Relaxed structures from a DFT study of the aqueous cleavage of the Si-N bond of Si(CH3)3-NHSiH3 (a cluster model of SiCN) by HF with H3O⁺; 3 further explicit waters, its parts already together

They can include metastable forms and fragments. Learned potentials proposed many of the starting structures.

The reactants' complex (3 C, 1 F, 23 H, 1 N, 4 O and 2 Si atoms, charge +1, singlet), relaxed in B3LYP-D4 in a continuum of water:
34
pbc="F F F"
C -2.668 1.688 0.215
Si -1.505 0.551 1.108
C -1.31 0.939 2.911
C -1.832 -1.244 0.777
N 0.163 0.868 0.351
Si 0.785 2.567 0.168
F 2.039 -0.758 1.663
O 0.431 -2.948 -1.404
O 2.935 0.111 -2.134
O 0.224 -0.319 -2.214
O 2.724 -1.877 -0.319
H -2.436 2.749 0.403
H -3.698 1.505 0.565
H -2.64 1.51 -0.872
H -0.528 0.312 3.367
H -2.26 0.734 3.433
H -1.052 1.997 3.076
H -1.029 -1.875 1.191
H -1.911 -1.44 -0.303
H -2.781 -1.543 1.252
H 0.861 0.304 0.886
H 0.428 3.3 1.398
H 0.112 3.124 -1.02
H 2.245 2.47 -0.012
H 0.161 0.432 -0.607
H 1.932 -2.351 -0.675
H -0.259 -3.206 -0.771
H 0.512 -3.696 -2.017
H 3.402 -0.116 -2.953
H 1.977 0.057 -2.355
H 0.182 -1.289 -2.048
H -0.471 -0.118 -2.858
H 2.909 -1.165 -0.992
H 2.357 -1.271 0.789

The products' complex (3 C, 1 F, 23 H, 1 N, 4 O and 2 Si atoms, charge +1, singlet), relaxed in B3LYP-D4 in a continuum of water:
34
pbc="F F F"
C 2.528 -0.064 -1.226
Si 1.035 -1.03 -1.751
C 1.013 -1.431 -3.561
C 0.701 -2.499 -0.669
N -1.584 -0.119 1.122
Si -2.693 -1.434 1.715
F -0.266 -0.007 -1.506
O -0.162 2.703 -0.435
O 0.874 -0.04 2.408
O -2.447 2.599 1.212
O 1.762 2.37 1.491
H 2.624 0.869 -1.805
H 3.439 -0.664 -1.391
H 2.475 0.191 -0.156
H 1.847 -2.112 -3.803
H 0.073 -1.93 -3.846
H 1.128 -0.522 -4.172
H -0.255 -2.979 -0.933
H 0.664 -2.21 0.393
H 1.503 -3.246 -0.791
H -0.654 -0.113 1.628
H -3.921 -1.342 0.904
H -1.971 -2.703 1.51
H -2.932 -1.14 3.14
H -1.986 0.84 1.234
H -0.991 2.73 0.091
H -0.188 1.843 -0.889
H -1.353 -0.208 0.12
H 1.455 -0.714 2.022
H 1.254 0.827 2.109
H -3.317 2.83 0.849
H -2.39 3.075 2.056
H 1.652 3.082 2.139
H 1.084 2.548 0.791
